Relaxed structures: In0.25Al0.375Ga0.375As/In0.3125Ga0.6875As on In0.375Al0.625As(001)

Each layer is strained to the substrate's lattice, and an alloy is one quasirandom cell.

Bulk In0.25Al0.375Ga0.375As, strained in its (001) plane (6 Al, 16 As, 6 Ga and 4 In atoms), relaxed in r2SCAN+rVV10:
32
Lattice="8.235 0 0 0 8.235 0 0 0 11.4095" pbc="T T T"
Al 4.133 4.132 0.684
Al 8.219 4.134 0.683
Al 4.135 8.218 0.699
In 8.215 8.222 0.693
As 2.058 4.211 2
As 6.176 4.119 2.088
As 2.153 8.137 2.14
As 6.077 0.004 2.229
In 2.073 2.107 3.542
Al 6.162 2.111 3.544
Ga 2.072 6.12 3.537
Al 6.162 6.128 3.537
As 0 6.081 4.907
As 4.117 6.067 4.928
As 4.215 2.161 5.015
As 8.139 2.152 4.991
Ga 4.131 4.135 6.439
Ga 8.221 4.136 6.434
In 4.132 8.211 6.442
In 8.222 8.214 6.439
As 2.071 4.12 7.824
As 6.164 4.13 7.846
As 2.059 0.001 8.01
As 6.178 8.23 8.038
Ga 2.074 2.106 9.296
Al 6.159 2.105 9.3
Ga 2.077 6.132 9.292
Ga 6.162 6.131 9.29
As 8.233 2.168 10.64
As 8.225 6.072 10.618
As 4.118 2.07 10.725
As 4.133 6.164 10.702

A superlattice of the two layers (11 Al, 48 As, 22 Ga and 15 In atoms), relaxed in r2SCAN:
96
Lattice="8.235 0 0 0 8.235 0 0 0 34.3903" pbc="T T T"
Al 4.117 4.147 0.724
Al 0.003 4.151 0.701
In 8.231 8.192 0.71
Al 4.117 8.194 0.772
As 2.054 4.235 2.045
As 6.183 4.118 2.093
As 2.139 8.114 2.198
As 6.092 8.232 2.248
In 2.067 2.108 3.555
Al 6.166 2.111 3.552
Ga 2.068 6.116 3.598
Al 6.166 6.121 3.552
As 8.224 6.076 4.936
As 4.216 2.16 5.02
As 8.136 2.151 5.002
As 4.128 6.063 4.954
Ga 8.216 4.129 6.447
In 8.216 8.214 6.45
Ga 4.133 4.127 6.455
In 4.134 8.213 6.452
As 2.066 4.116 7.828
As 6.166 4.123 7.855
As 2.056 8.234 8.014
As 6.177 8.228 8.048
Ga 2.067 2.105 9.296
Al 6.162 2.103 9.3
Ga 2.069 6.127 9.294
Ga 6.166 6.124 9.292
As 8.228 2.166 10.644
As 8.222 6.07 10.63
As 4.118 2.077 10.704
As 4.131 6.153 10.687
Al 4.135 4.126 12.082
Al 8.212 4.128 12.098
Al 4.134 8.221 12.057
In 8.205 8.226 12.11
As 2.064 4.197 13.395
As 6.165 4.114 13.502
As 2.177 8.149 13.502
As 6.039 0.008 13.61
In 2.1 2.093 14.938
Al 6.131 2.096 14.947
Ga 2.101 6.135 14.883
Al 6.139 6.145 14.923
As 0.022 6.173 16.192
As 8.137 2.06 16.327
As 4.097 6.065 16.335
As 4.212 2.178 16.471
In 0.016 4.161 17.85
In 0.019 8.19 17.843
Ga 4.11 4.166 17.9
In 4.104 8.199 17.857
As 6.098 4.236 19.322
As 2.141 4.124 19.398
As 6.183 8.128 19.393
As 2.057 0.006 19.472
Ga 2.073 2.077 20.824
In 6.167 2.08 20.794
Ga 2.071 6.169 20.812
Ga 6.166 6.167 20.805
As 4.132 6.179 22.192
As 8.222 6.165 22.175
As 0.086 2.07 22.273
As 4.034 2.062 22.292
Ga 0 4.148 23.596
Ga 4.118 4.152 23.599
Ga 0 8.204 23.6
Ga 4.117 8.206 23.603
As 2.059 4.219 24.929
As 6.163 0.004 25.004
As 6.176 4.118 24.983
As 2.068 8.138 24.951
In 2.075 2.074 26.401
Ga 6.162 2.076 26.397
Ga 2.07 6.164 26.379
Ga 6.165 6.165 26.381
As 0.013 6.175 27.713
As 8.137 2.057 27.828
As 4.104 6.099 27.777
As 4.214 2.148 27.895
Ga 4.119 4.161 29.298
In 4.116 8.203 29.337
In 0.009 4.154 29.352
In 0.01 8.196 29.353
As 2.183 4.119 30.835
As 6.059 4.225 30.775
As 6.173 8.131 30.9
As 2.071 0.007 30.957
Ga 2.11 2.093 32.288
In 6.134 2.094 32.286
Ga 2.106 6.149 32.272
Ga 6.133 6.142 32.274
As 8.226 6.062 33.573
As 0.101 2.163 33.69
As 4.131 6.179 33.717
As 4.023 2.046 33.835
